Relaxed structures from a DFT study of these cases:
- bis(ethylcyclopentadienyl)ruthenium adsorbed on a full inhibitor layer of acetylacetone (enol) (bound by Hacac → C5H7O2* + ½ H2; 2.7 per nm²) on bare Co(0001)
- the reaction Ru(EtCp)2 → C14H17Ru* + H* (by C-H scission; Ru(EtCp)2 = bis(ethylcyclopentadienyl)ruthenium) at a full inhibitor layer of acetylacetone (enol) (bound by Hacac → C5H7O2* + ½ H2; 2.7 per nm²) on bare Co(0001)
- the reaction Ru(EtCp)2 → Ru(EtCp)* + EtCp* (Ru(EtCp)2 = bis(ethylcyclopentadienyl)ruthenium) at a full inhibitor layer of acetylacetone (enol) (bound by Hacac → C5H7O2* + ½ H2; 2.7 per nm²) on bare Co(0001)
- bis(ethylcyclopentadienyl)ruthenium adsorbed on a full inhibitor layer of acetylacetone (enol) (bound by Hacac → C5H7O2* + ½ H2; 2.7 per nm²), less one molecule per cell, on bare Co(0001)
- the reaction Ru(EtCp)2 → C14H17Ru* + H* (by C-H scission; Ru(EtCp)2 = bis(ethylcyclopentadienyl)ruthenium) at a full inhibitor layer of acetylacetone (enol) (bound by Hacac → C5H7O2* + ½ H2; 2.7 per nm²), less one molecule per cell, on bare Co(0001)

They can include metastable forms and reference structures, such as a clean host or a free molecule. Learned potentials proposed many of the starting structures, and made any amorphous part.

A slab (C34Co112H46O8Ru, net moment 200.4 μB), relaxed in r2SCAN+rVV10 with the first 56 atoms held:
201
Lattice="13.0347 0 0 -6.5174 11.2884 0 0 0 27.5" pbc="T T F"
Co 3.724 0.537 6
Co 10.242 0.537 6
Co -0.466 1.344 6
Co 6.052 1.344 6
Co 1.862 2.15 6
Co 8.38 2.15 6
Co 4.19 2.957 6
Co 10.707 2.957 6
Co 0 3.763 6
Co 6.517 3.763 6
Co 2.328 4.569 6
Co 8.845 4.569 6
Co -1.862 5.375 6
Co 4.655 5.375 6
Co 0.465 6.182 6
Co 6.983 6.182 6
Co -3.724 6.988 6
Co 2.793 6.988 6
Co -1.397 7.794 6
Co 5.121 7.794 6
Co 0.931 8.601 6
Co 7.448 8.601 6
Co -3.259 9.407 6
Co 3.259 9.407 6
Co -0.931 10.213 6
Co 5.586 10.213 6
Co -5.121 11.02 6
Co 1.397 11.02 6
Co 5.121 0.269 8.001
Co 11.638 0.269 8.001
Co 0.931 1.075 8.001
Co 7.448 1.075 8.001
Co 3.259 1.881 8.001
Co 9.776 1.881 8.001
Co -0.931 2.688 8.001
Co 5.586 2.688 8.001
Co 1.397 3.494 8.001
Co 7.914 3.494 8.001
Co 3.724 4.3 8.001
Co 10.242 4.3 8.001
Co -0.465 5.107 8.001
Co 6.052 5.107 8.001
Co 1.862 5.913 8.001
Co 8.38 5.913 8.001
Co -2.328 6.719 8.001
Co 4.19 6.719 8.001
Co 0 7.526 8.001
Co 6.517 7.526 8.001
Co -4.19 8.332 8.001
Co 2.328 8.332 8.001
Co -1.862 9.138 8.001
Co 4.655 9.138 8.001
Co 0.466 9.945 8.001
Co 6.983 9.945 8.001
Co -3.724 10.751 8.001
Co 2.793 10.751 8.001
Co -0.463 1.34 10.011
Co 1.896 2.143 10.04
Co 0.006 3.776 10.011
Co 2.341 4.582 10.041
Co -1.847 5.366 10.039
Co 4.648 5.38 10.039
Co -3.722 6.985 10.011
Co -1.361 7.787 10.04
Co -3.252 9.421 10.013
Co -0.915 10.226 10.04
Co -5.104 11.01 10.039
Co 1.393 11.022 10.038
Co 3.757 0.548 10.115
Co 10.251 0.563 10.055
Co 6.061 1.356 10.06
Co 8.39 2.164 10.093
Co 4.202 2.945 10.096
Co 10.689 2.96 10.064
Co 6.533 3.745 10.075
Co 8.862 4.562 10.11
Co 0.5 6.192 10.119
Co 6.989 6.21 10.057
Co 2.799 6.999 10.077
Co 5.132 7.807 10.103
Co 0.943 8.588 10.099
Co 7.43 8.602 10.062
Co 3.275 9.384 10.082
Co 5.602 10.204 10.112
Co 0.888 1.082 11.898
Co -0.906 2.694 11.914
Co 1.367 3.496 11.894
Co 6.046 5.104 11.901
Co -2.372 6.73 11.896
Co -4.162 8.34 11.915
Co -1.884 9.142 11.895
Co 2.792 10.747 11.904
Co 11.609 0.297 12.008
Co 7.492 1.043 12.002
Co 3.728 4.303 11.996
Co -0.472 5.094 12.008
Co 8.347 5.944 12.004
Co 4.227 6.685 12.011
Co 0.48 9.95 11.996
Co -3.722 10.735 12.012
Co 5.222 0.226 12.061
Co 3.131 1.856 12.139
Co 9.838 1.9 12.084
Co 5.614 2.657 12.073
Co 7.862 3.546 12.149
Co 10.337 4.345 12.07
Co 1.957 5.855 12.083
Co -0.127 7.498 12.146
Co 6.579 7.548 12.102
Co 2.35 8.298 12.095
Co 7.081 9.988 12.061
Co 4.601 9.187 12.164
O 8.386 2.154 13.6
O 3.902 3.052 13.563
O 5.118 7.791 13.627
O 0.697 8.667 13.562
O 3.305 0.4 13.665
O 8.357 4.874 13.668
O -0.014 6.044 13.674
O 5.126 10.52 13.674
C 4.605 0.186 13.971
C 5.502 1.321 14.023
C 5.113 2.707 14.045
C 9.665 4.796 13.996
C 1.271 5.782 13.997
C 2.217 6.872 14.04
C 7.055 9.131 14.046
C 6.441 10.429 13.972
C 9.624 2.245 14.109
C 10.3 3.517 14.074
C 6.346 7.882 14.15
C 1.874 8.271 14.082
H 0.202 1.22 14.441
H 6.46 1.124 14.492
H -1.754 3.521 14.542
H 0.98 3.713 14.505
H 3.161 6.639 14.523
H -3.156 6.884 14.454
H -4.997 9.124 14.507
H -2.113 9.399 14.479
H 5.482 4.679 14.682
H 9.97 0.25 14.833
C 0.455 0.236 14.851
C 1.471 4.605 14.91
C -2.864 5.91 14.865
H 6.958 5.948 14.897
H 2.132 10.182 14.937
C -1.646 10.309 14.875
H 1.534 0.169 14.977
C 5.68 3.666 15.032
H -1.781 5.88 14.963
H -0.58 10.12 14.986
H 2.525 4.376 15.055
C 2.441 9.158 15.138
C 9.991 1.275 15.183
H 6.753 3.531 15.166
H 3.529 9.104 15.171
C 6.71 6.942 15.256
H 10.994 1.476 15.556
H -0.015 0.144 15.839
H 7.568 7.32 15.811
H 1.016 4.833 15.883
H -3.321 5.812 15.858
H 5.859 6.875 15.943
H -2.088 10.526 15.855
H 9.28 1.393 16.011
H 3.446 1.49 15.957
H 5.17 3.535 15.995
H 2.041 8.863 16.117
H -3.723 9.147 16.349
H -1.567 7.748 16.43
C 3.251 1.614 17.012
H 1.046 1.994 17.038
H 5.874 0.64 17.107
H -0.139 7.401 17.398
C -3.882 9.323 17.402
C -1.201 7.651 17.452
H 6.944 9.668 17.511
C 1.97 1.883 17.584
H 6.151 2.298 17.575
H -0.899 9.757 17.712
C 5.696 1.359 17.914
H -1.725 6.814 17.918
C -5.141 9.597 18.018
C 4.22 1.557 18.069
C -1.418 8.946 18.232
C -2.869 9.285 18.417
Ru -3.793 11.278 18.374
H 7.442 0.669 18.997
C 2.133 1.992 18.997
C 6.395 0.905 19.19
H -0.954 8.872 19.22
C 3.515 1.792 19.296
C -4.92 9.734 19.422
H 5.912 0.017 19.602
H 1.353 2.197 19.714
C -3.526 9.541 19.664
H 6.367 1.686 19.952
H -5.673 9.935 20.168
H 3.955 1.817 20.281
H -3.039 9.568 20.628

A slab (C20Co112H28O8, net moment 200.9 μB), relaxed in r2SCAN+rVV10 with the first 56 atoms held:
168
Lattice="13.0347 0 0 -6.5174 11.2884 0 0 0 25" pbc="T T F"
Co 3.724 0.537 6
Co 10.242 0.537 6
Co -0.466 1.344 6
Co 6.052 1.344 6
Co 1.862 2.15 6
Co 8.38 2.15 6
Co 4.19 2.957 6
Co 10.707 2.957 6
Co 0 3.763 6
Co 6.517 3.763 6
Co 2.328 4.569 6
Co 8.845 4.569 6
Co -1.862 5.375 6
Co 4.655 5.375 6
Co 0.465 6.182 6
Co 6.983 6.182 6
Co -3.724 6.988 6
Co 2.793 6.988 6
Co -1.397 7.794 6
Co 5.121 7.794 6
Co 0.931 8.601 6
Co 7.448 8.601 6
Co -3.259 9.407 6
Co 3.259 9.407 6
Co -0.931 10.213 6
Co 5.586 10.213 6
Co -5.121 11.02 6
Co 1.397 11.02 6
Co 5.121 0.269 8.001
Co 11.638 0.269 8.001
Co 0.931 1.075 8.001
Co 7.448 1.075 8.001
Co 3.259 1.881 8.001
Co 9.776 1.881 8.001
Co -0.931 2.688 8.001
Co 5.586 2.688 8.001
Co 1.397 3.494 8.001
Co 7.914 3.494 8.001
Co 3.724 4.3 8.001
Co 10.242 4.3 8.001
Co -0.465 5.107 8.001
Co 6.052 5.107 8.001
Co 1.862 5.913 8.001
Co 8.38 5.913 8.001
Co -2.328 6.719 8.001
Co 4.19 6.719 8.001
Co 0 7.526 8.001
Co 6.517 7.526 8.001
Co -4.19 8.332 8.001
Co 2.328 8.332 8.001
Co -1.862 9.138 8.001
Co 4.655 9.138 8.001
Co 0.466 9.945 8.001
Co 6.983 9.945 8.001
Co -3.724 10.751 8.001
Co 2.793 10.751 8.001
Co 3.765 0.541 10.043
Co -0.462 1.339 10.034
Co 1.871 2.153 10.012
Co 4.208 2.963 10.017
Co 10.701 2.96 10.041
Co 0.008 3.78 10.027
Co 2.321 4.587 10.025
Co -1.846 5.367 10.036
Co 4.655 5.401 10.018
Co -3.719 6.979 10.022
Co 7.436 8.61 10.049
Co -3.238 9.402 10.019
Co -5.127 11.013 10.024
Co 1.384 11.024 10.047
Co 10.264 0.56 10.057
Co 6.058 1.344 10.129
Co 8.405 2.159 10.118
Co 6.54 3.746 10.055
Co 8.863 4.561 10.12
Co 0.495 6.207 10.127
Co 7.001 6.206 10.057
Co 2.791 7.002 10.086
Co -1.366 7.81 10.08
Co 5.136 7.809 10.11
Co 0.93 8.607 10.1
Co 3.275 9.391 10.075
Co -0.928 10.229 10.127
Co 5.604 10.207 10.126
Co 0.948 1.09 11.926
Co 3.218 1.89 11.91
Co -0.884 2.691 11.918
Co 1.408 3.489 11.924
Co 3.734 4.281 11.897
Co 6.024 5.106 11.895
Co -2.359 6.714 11.903
Co -4.152 8.331 11.922
Co -3.731 10.776 11.887
Co 2.806 10.78 11.904
Co 11.656 0.311 12.045
Co 7.479 1.051 12.042
Co 5.516 2.733 12.04
Co -0.481 5.09 12.008
Co 8.362 5.933 12.029
Co 4.204 6.671 12.017
Co -1.925 9.118 12.048
Co 0.525 9.986 12.049
Co 9.867 1.888 12.103
Co 7.811 3.542 12.144
Co 10.331 4.308 12.066
Co 1.962 5.827 12.096
Co 6.587 7.526 12.084
Co 2.344 8.307 12.065
Co 4.595 9.19 12.141
Co 7.106 9.96 12.089
Co 5.051 0.296 12.192
Co -0.09 7.494 12.172
O 8.093 2.146 13.604
O 4.969 7.757 13.566
O 0.891 8.624 13.594
O 5.406 1.607 13.693
O 8.429 4.804 13.656
O -0.063 6.041 13.695
O -1.405 10.191 13.67
O 5.325 10.458 13.673
C 10.213 3.207 13.976
C 9.723 4.574 13.978
C 1.204 5.682 13.995
C 7.056 8.815 14.039
C 6.609 10.192 14.011
C 9.358 2.042 14.055
C 2.221 6.687 14.083
C 6.213 7.645 14.061
C 2.017 8.109 14.111
H 0.762 3.621 14.435
H 0.589 0.921 14.538
H 11.176 3.075 14.465
H 3.145 6.366 14.549
H -5.001 8.667 14.492
H -2.901 6.577 14.601
H 5.985 5.62 14.693
H 3.26 9.77 14.698
H 2.379 4.141 14.944
C 1.338 4.452 14.855
C -1.296 10.293 14.946
C -5.768 11.195 14.915
H 8.86 0.228 15.008
C 5.548 1.468 14.957
C -2.744 5.555 14.96
H -4.693 11.019 14.988
C 9.564 1.045 15.145
H -1.679 5.407 15.114
C 6.419 6.553 15.059
C 2.735 8.928 15.139
H 10.582 0.656 15.156
H 6.664 3.221 15.342
H 7.475 6.385 15.255
H -0.915 8.226 15.258
H 4.93 3.406 15.537
C 5.463 0.221 15.591
H -2.548 8.738 15.642
C 5.767 2.727 15.727
H 3.466 8.322 15.671
C -1.495 9.03 15.717
H 0.944 4.673 15.857
H 9.762 5.437 15.915
H 1.996 9.308 15.855
H -6.209 11.126 15.919
H 5.919 6.832 15.996
H 9.353 1.519 16.113
H 5.556 0.202 16.668
H 5.862 2.55 16.797
H -1.236 9.143 16.768

A slab (C34Co112H46O8Ru, net moment 200.5 μB), relaxed in r2SCAN+rVV10 with the first 56 atoms held:
201
Lattice="13.0347 0 0 -6.5174 11.2884 0 0 0 27.5" pbc="T T F"
Co 3.724 0.537 6
Co 10.242 0.537 6
Co -0.466 1.344 6
Co 6.052 1.344 6
Co 1.862 2.15 6
Co 8.38 2.15 6
Co 4.19 2.957 6
Co 10.707 2.957 6
Co 0 3.763 6
Co 6.517 3.763 6
Co 2.328 4.569 6
Co 8.845 4.569 6
Co -1.862 5.375 6
Co 4.655 5.375 6
Co 0.465 6.182 6
Co 6.983 6.182 6
Co -3.724 6.988 6
Co 2.793 6.988 6
Co -1.397 7.794 6
Co 5.121 7.794 6
Co 0.931 8.601 6
Co 7.448 8.601 6
Co -3.259 9.407 6
Co 3.259 9.407 6
Co -0.931 10.213 6
Co 5.586 10.213 6
Co -5.121 11.02 6
Co 1.397 11.02 6
Co 5.121 0.269 8.001
Co 11.638 0.269 8.001
Co 0.931 1.075 8.001
Co 7.448 1.075 8.001
Co 3.259 1.881 8.001
Co 9.776 1.881 8.001
Co -0.931 2.688 8.001
Co 5.586 2.688 8.001
Co 1.397 3.494 8.001
Co 7.914 3.494 8.001
Co 3.724 4.3 8.001
Co 10.242 4.3 8.001
Co -0.465 5.107 8.001
Co 6.052 5.107 8.001
Co 1.862 5.913 8.001
Co 8.38 5.913 8.001
Co -2.328 6.719 8.001
Co 4.19 6.719 8.001
Co 0 7.526 8.001
Co 6.517 7.526 8.001
Co -4.19 8.332 8.001
Co 2.328 8.332 8.001
Co -1.862 9.138 8.001
Co 4.655 9.138 8.001
Co 0.466 9.945 8.001
Co 6.983 9.945 8.001
Co -3.724 10.751 8.001
Co 2.793 10.751 8.001
Co 10.258 0.546 10.015
Co -0.464 1.348 9.999
Co 6.066 1.355 10.023
Co 1.896 2.151 10.041
Co 10.694 2.978 10.042
Co -0.005 3.779 10.007
Co 2.338 4.58 10.03
Co 4.657 5.376 10.028
Co -0.932 10.235 10.039
Co -5.098 11.023 10.035
Co 1.389 11.015 10.019
Co 3.75 0.557 10.108
Co 8.398 2.17 10.081
Co 4.204 2.94 10.094
Co 6.537 3.757 10.053
Co 8.852 4.578 10.101
Co -1.876 5.388 10.076
Co 0.493 6.189 10.112
Co 6.996 6.206 10.084
Co -3.732 7.024 10.106
Co 2.796 6.991 10.079
Co -1.366 7.788 10.051
Co 5.156 7.802 10.096
Co 0.933 8.591 10.073
Co 7.462 8.592 10.114
Co -3.289 9.405 10.071
Co 3.272 9.374 10.059
Co 5.616 10.195 10.085
Co 0.883 1.086 11.883
Co -0.925 2.679 11.925
Co 1.341 3.502 11.882
Co 6.048 5.094 11.914
Co -1.836 9.177 11.907
Co 2.786 10.742 11.874
Co 5.207 0.309 12.034
Co 11.629 0.253 11.961
Co 7.468 1.042 11.967
Co 9.842 1.809 12.01
Co 5.626 2.691 12.02
Co 3.708 4.29 11.976
Co -0.493 5.114 12.007
Co 8.36 5.937 12.041
Co 4.204 6.671 11.985
Co -2.352 6.766 11.984
Co 0.481 9.957 11.972
Co 7.087 9.986 12.044
Co -3.72 10.788 12.046
Co 7.876 3.515 12.124
Co 10.305 4.314 12.089
Co 1.928 5.838 12.078
Co -0.087 7.506 12.134
Co 6.576 7.531 12.14
Co 2.329 8.29 12.054
Co 4.574 9.184 12.117
Co 3.117 1.902 12.18
Co -4.102 8.322 12.372
H -3.147 9.491 12.974
O 8.195 2.068 13.555
O 3.691 3.23 13.641
O 4.952 7.802 13.569
O 0.851 8.629 13.568
O 3.389 0.508 13.723
C 10.444 2.855 13.725
O 8.772 4.586 13.691
O -0.148 6.073 13.693
O 5.044 10.552 13.656
C 6.363 10.414 13.907
C 4.701 0.441 14.005
C 5.469 1.647 14.005
C 9.447 1.801 13.954
C 4.98 2.983 13.957
C 1.114 5.691 13.99
C 6.929 9.08 13.959
C 9.992 4.209 14.078
C 2.15 6.68 14.071
H -2.308 7.041 14.08
C 6.153 7.879 14.146
C 1.947 8.1 14.118
H 11.401 2.62 14.199
C -3.339 7.429 14.166
H 5.477 5.002 14.333
H 6.45 1.551 14.442
H 9.07 6.566 14.353
H 0.186 1.171 14.483
H 0.61 3.664 14.505
H 3.064 6.344 14.547
H -5.174 9.063 14.497
H -1.522 9.643 14.503
H 3.178 9.756 14.716
C 0.426 0.163 14.834
C 5.619 4.03 14.808
H 1.51 0.081 14.909
H 6.685 3.855 14.948
C 1.218 4.489 14.89
C -1.294 10.637 14.881
H 2.244 4.141 14.98
H -0.209 10.709 14.959
H 8.762 0.204 15.173
C 9.541 0.962 15.182
C 2.66 8.908 15.152
H -3.458 9.384 15.167
H 10.516 0.493 15.286
H -1.393 4.685 15.343
H 7.192 6.34 15.279
C -2.48 4.689 15.374
C 6.382 7.061 15.386
C -3.401 8.322 15.434
H 5.472 6.524 15.642
H -2.82 5.667 15.685
H -0.714 6.905 15.67
H 3.396 8.3 15.676
H -0.016 0.032 15.831
H 5.121 4.059 15.788
H 0.839 4.765 15.883
H 1.918 9.267 15.875
H -1.72 10.735 15.885
H 9.362 1.615 16.048
H -4.337 8.108 15.955
H 10.241 3.964 16.134
H 6.628 7.726 16.218
C -1.039 7.591 16.437
C -2.307 8.245 16.473
H 8.442 5.134 16.925
C -0.255 8.049 17.541
C -2.302 9.101 17.628
H 0.751 7.733 17.775
H 6.62 3.768 17.928
H -3.111 9.756 17.919
C 8.196 5.268 17.981
H 7.498 6.109 18.031
H -2.054 4.148 18.078
Ru -2.036 7.084 18.345
C -1.032 8.996 18.274
H 8.193 3.144 18.436
C 7.518 4 18.504
C -2.34 4.953 18.736
C 9.421 5.614 18.765
H -0.721 9.53 19.159
H 7.234 4.113 19.552
C -1.513 5.51 19.758
C -3.555 6.581 19.82
H -0.5 5.215 19.985
H 8.673 7.24 20.104
C -2.266 6.52 20.429
H -1.921 7.13 21.25

A slab (C34Co112H46O8Ru, net moment 201.1 μB), relaxed in r2SCAN+rVV10 with the first 56 atoms held:
201
Lattice="13.0347 0 0 -6.5174 11.2884 0 0 0 27.5" pbc="T T F"
Co 3.724 0.537 6
Co 10.242 0.537 6
Co -0.466 1.344 6
Co 6.052 1.344 6
Co 1.862 2.15 6
Co 8.38 2.15 6
Co 4.19 2.957 6
Co 10.707 2.957 6
Co 0 3.763 6
Co 6.517 3.763 6
Co 2.328 4.569 6
Co 8.845 4.569 6
Co -1.862 5.375 6
Co 4.655 5.375 6
Co 0.465 6.182 6
Co 6.983 6.182 6
Co -3.724 6.988 6
Co 2.793 6.988 6
Co -1.397 7.794 6
Co 5.121 7.794 6
Co 0.931 8.601 6
Co 7.448 8.601 6
Co -3.259 9.407 6
Co 3.259 9.407 6
Co -0.931 10.213 6
Co 5.586 10.213 6
Co -5.121 11.02 6
Co 1.397 11.02 6
Co 5.121 0.269 8.001
Co 11.638 0.269 8.001
Co 0.931 1.075 8.001
Co 7.448 1.075 8.001
Co 3.259 1.881 8.001
Co 9.776 1.881 8.001
Co -0.931 2.688 8.001
Co 5.586 2.688 8.001
Co 1.397 3.494 8.001
Co 7.914 3.494 8.001
Co 3.724 4.3 8.001
Co 10.242 4.3 8.001
Co -0.465 5.107 8.001
Co 6.052 5.107 8.001
Co 1.862 5.913 8.001
Co 8.38 5.913 8.001
Co -2.328 6.719 8.001
Co 4.19 6.719 8.001
Co 0 7.526 8.001
Co 6.517 7.526 8.001
Co -4.19 8.332 8.001
Co 2.328 8.332 8.001
Co -1.862 9.138 8.001
Co 4.655 9.138 8.001
Co 0.466 9.945 8.001
Co 6.983 9.945 8.001
Co -3.724 10.751 8.001
Co 2.793 10.751 8.001
Co 10.27 0.545 10.024
Co 3.741 0.56 10.047
Co -0.462 1.344 10.03
Co 1.881 2.162 10.033
Co 10.71 2.985 10.047
Co 0.013 3.787 10.021
Co 6.543 3.757 10.032
Co 6.992 6.213 10.046
Co -3.264 9.396 10.035
Co -0.936 10.232 10.023
Co -5.127 11.02 10.031
Co 1.396 11.021 10.009
Co 6.068 1.351 10.059
Co 8.408 2.167 10.099
Co 4.178 2.992 10.094
Co 2.346 4.585 10.076
Co 8.857 4.564 10.105
Co -1.874 5.372 10.087
Co 4.631 5.371 10.058
Co 0.488 6.196 10.124
Co -3.726 7.005 10.073
Co 2.786 6.996 10.07
Co -1.36 7.786 10.063
Co 5.142 7.805 10.086
Co 0.926 8.6 10.07
Co 7.462 8.617 10.079
Co 3.283 9.389 10.056
Co 5.613 10.196 10.122
Co 0.953 1.094 11.931
Co -0.891 2.686 11.915
Co 1.407 3.492 11.928
Co 6.046 5.107 11.884
Co -1.875 9.179 11.937
Co -3.732 10.765 11.902
Co 2.781 10.779 11.874
Co 5.113 0.298 12.038
Co 11.651 0.289 12.015
Co 7.476 1.082 11.976
Co 9.865 1.831 12.022
Co 3.242 1.852 12.026
Co 5.557 2.682 11.954
Co -0.5 5.114 12.011
Co 8.36 5.924 11.989
Co 4.181 6.691 11.982
Co -2.348 6.768 11.973
Co 2.292 8.335 11.989
Co 0.486 9.982 11.977
Co 7.8 3.494 12.148
Co 10.282 4.278 12.121
Co 1.919 5.854 12.1
Co 6.588 7.543 12.051
Co -4.088 8.337 12.136
Co 4.561 9.186 12.127
Co 7.114 9.963 12.114
Co 3.771 4.294 12.19
Co -0.056 7.513 12.175
H -0.927 10.242 12.926
O 4.896 7.732 13.541
O 4.878 1.595 13.597
O 8.657 4.657 13.62
O 7.838 2.079 13.652
O -0.277 6.087 13.724
O 0.942 8.551 13.696
O 5.164 10.467 13.654
C 9.127 1.757 13.9
C 10.148 2.808 13.881
H -2.309 6.888 13.948
C -3.088 7.675 13.905
C 0.948 5.588 13.976
C 6.155 7.666 14.016
C 6.447 10.231 14.016
C 9.788 4.185 14.14
C 2.052 6.498 14.144
C 6.928 8.879 14.083
O 4.014 4.224 14.197
C 1.893 7.899 14.304
H -1.722 9.277 14.288
H 11.064 2.514 14.392
H -3.953 7.199 14.371
H 0.367 0.982 14.527
H 0.147 3.66 14.465
H 6.021 5.599 14.53
H 6.632 -0.001 14.628
H 2.932 6.073 14.595
H 7.872 8.772 14.6
H 2.198 11.077 14.605
C 5.273 1.612 14.837
H 1.883 3.801 14.779
C 0.934 4.33 14.816
C -2.597 8.831 14.78
H -3.339 9.637 14.796
C 9.302 0.657 14.9
C 6.456 6.519 14.922
H 3.378 9.34 14.891
C -5.993 11.266 14.933
H 10.344 0.362 14.996
H 7.527 6.371 15.026
H -4.922 11.116 15.071
C 2.693 8.621 15.341
C 5.921 0.383 15.358
C 4.374 3.874 15.355
C -2.734 4.773 15.41
H -1.653 4.667 15.481
H -3.001 5.815 15.546
H -1.354 10.902 15.497
C 5.039 2.68 15.682
H 8.926 1.003 15.872
H 0.721 4.605 15.858
H 6.035 6.714 15.915
H 3.276 7.922 15.938
H 6.548 11.206 15.913
H 1.999 9.162 15.993
H -0.843 6.773 16.075
H 9.855 4.202 16.235
H 4.064 5.829 16.22
C -2.135 8.589 16.191
H 6.41 0.555 16.315
C 4.029 4.783 16.515
H 5.361 2.562 16.708
C -1.19 7.617 16.652
H 3.009 4.568 16.849
H 7.02 8.578 16.871
H 8.005 5.927 16.98
C -2.282 9.554 17.245
H -2.919 10.426 17.203
H 4.699 4.624 17.359
C 8.389 6.341 17.897
C -0.743 7.992 17.955
C 6.975 8.55 17.963
H 4.827 8.894 18.006
H 5.284 7.187 18.079
Ru -2.897 7.651 18.056
C -1.414 9.199 18.323
H 7.226 9.558 18.307
C 5.557 8.191 18.413
C 8.002 7.593 18.48
H 9.84 4.773 18.574
H -0.028 7.454 18.56
C 9.358 5.724 18.743
H -1.297 9.736 19.252
H 5.477 8.207 19.502
C -4.301 7.727 19.704
C -3.461 6.582 19.863
H -4.366 8.567 20.381
H -2.784 6.399 20.683

A slab (C20Co112H28O8, net moment 200.6 μB), relaxed in r2SCAN+rVV10 with the first 56 atoms held:
168
Lattice="13.0347 0 0 -6.5174 11.2884 0 0 0 25" pbc="T T F"
Co 3.724 0.537 6
Co 10.242 0.537 6
Co -0.466 1.344 6
Co 6.052 1.344 6
Co 1.862 2.15 6
Co 8.38 2.15 6
Co 4.19 2.957 6
Co 10.707 2.957 6
Co 0 3.763 6
Co 6.517 3.763 6
Co 2.328 4.569 6
Co 8.845 4.569 6
Co -1.862 5.375 6
Co 4.655 5.375 6
Co 0.465 6.182 6
Co 6.983 6.182 6
Co -3.724 6.988 6
Co 2.793 6.988 6
Co -1.397 7.794 6
Co 5.121 7.794 6
Co 0.931 8.601 6
Co 7.448 8.601 6
Co -3.259 9.407 6
Co 3.259 9.407 6
Co -0.931 10.213 6
Co 5.586 10.213 6
Co -5.121 11.02 6
Co 1.397 11.02 6
Co 5.121 0.269 8.001
Co 11.638 0.269 8.001
Co 0.931 1.075 8.001
Co 7.448 1.075 8.001
Co 3.259 1.881 8.001
Co 9.776 1.881 8.001
Co -0.931 2.688 8.001
Co 5.586 2.688 8.001
Co 1.397 3.494 8.001
Co 7.914 3.494 8.001
Co 3.724 4.3 8.001
Co 10.242 4.3 8.001
Co -0.465 5.107 8.001
Co 6.052 5.107 8.001
Co 1.862 5.913 8.001
Co 8.38 5.913 8.001
Co -2.328 6.719 8.001
Co 4.19 6.719 8.001
Co 0 7.526 8.001
Co 6.517 7.526 8.001
Co -4.19 8.332 8.001
Co 2.328 8.332 8.001
Co -1.862 9.138 8.001
Co 4.655 9.138 8.001
Co 0.466 9.945 8.001
Co 6.983 9.945 8.001
Co -3.724 10.751 8.001
Co 2.793 10.751 8.001
Co -0.464 1.34 10.033
Co 1.885 2.158 10.03
Co 10.706 2.971 10.048
Co 0.014 3.785 10.018
Co 6.542 3.754 10.028
Co 6.989 6.217 10.047
Co -3.721 6.991 10.027
Co -1.363 7.79 10.05
Co -3.244 9.409 10.005
Co -0.916 10.225 10.039
Co -5.125 11.018 10.029
Co 1.398 11.021 10.031
Co 3.746 0.558 10.053
Co 10.263 0.552 10.051
Co 6.08 1.346 10.07
Co 8.416 2.165 10.124
Co 4.182 2.988 10.093
Co 2.344 4.586 10.061
Co 8.857 4.569 10.107
Co -1.861 5.357 10.061
Co 4.63 5.38 10.055
Co 0.488 6.2 10.128
Co 2.786 7.006 10.091
Co 5.132 7.813 10.096
Co 0.933 8.6 10.096
Co 7.445 8.615 10.061
Co 3.275 9.39 10.087
Co 5.605 10.203 10.128
Co 0.964 1.097 11.926
Co -0.881 2.696 11.913
Co 1.414 3.486 11.922
Co 6.041 5.106 11.875
Co -2.356 6.737 11.909
Co -4.143 8.35 11.947
Co -1.885 9.172 11.923
Co -3.712 10.748 11.905
Co 2.791 10.781 11.905
Co 5.121 0.257 12.019
Co 11.649 0.309 12.039
Co 7.473 1.068 12.022
Co 3.248 1.847 12.036
Co 5.558 2.673 11.956
Co -0.496 5.11 12.008
Co 8.372 5.961 12.001
Co 4.202 6.702 11.996
Co 0.471 9.988 12.001
Co 9.872 1.863 12.098
Co 7.786 3.507 12.124
Co 3.761 4.292 12.129
Co 10.285 4.28 12.094
Co 1.92 5.847 12.079
Co 6.585 7.54 12.064
Co 2.327 8.314 12.076
Co 7.106 9.981 12.082
Co -0.117 7.544 12.173
Co 4.589 9.192 12.16
O 4.784 1.526 13.527
O 8.531 4.754 13.56
O 5.024 7.733 13.586
O 0.898 8.653 13.612
O 7.831 2.143 13.659
O -0.239 6.142 13.682
O 5.277 10.474 13.68
C 9.122 1.916 13.993
C 10.084 3.008 14.012
C 9.736 4.407 14.048
C 0.992 5.696 13.986
C 6.287 7.688 14.047
C 7.074 8.899 14.021
C 6.573 10.252 14.001
C 2.083 6.62 14.077
C 1.96 8.05 14.147
O 4.143 4.23 14.155
H 0.506 1.002 14.506
H 11.014 2.765 14.52
H 0.227 3.766 14.505
H 2.983 6.222 14.524
H -4.975 8.79 14.468
H 6.227 5.652 14.713
H -2.756 6.362 14.732
H 2.15 11.267 14.708
C 4.93 1.421 14.82
H 1.956 3.946 14.827
C 0.999 4.459 14.849
H 3.357 9.574 14.791
H -1.902 10.615 14.936
H -0.226 11.093 14.859
C -5.83 11.283 14.894
C 9.3 0.817 14.992
C 6.628 6.615 15.028
H -4.753 11.133 14.976
H 10.335 0.484 15.055
C -2.728 5.325 15.079
H 7.706 6.524 15.134
C 2.738 8.78 15.201
C 5.329 0.072 15.307
C 4.359 3.8 15.32
H -1.699 5.073 15.314
C 4.729 2.481 15.675
H 3.391 8.09 15.732
H 0.772 4.747 15.885
H 2.029 9.216 15.912
H -6.275 11.216 15.896
H 8.971 1.173 15.978
H 9.699 5.241 15.989
H 6.202 6.878 16.005
H 4.171 5.787 16.131
H 5.396 0.025 16.392
C 4.163 4.757 16.476
H 4.879 2.289 16.729
H 3.196 4.559 16.948
H 4.933 4.622 17.237
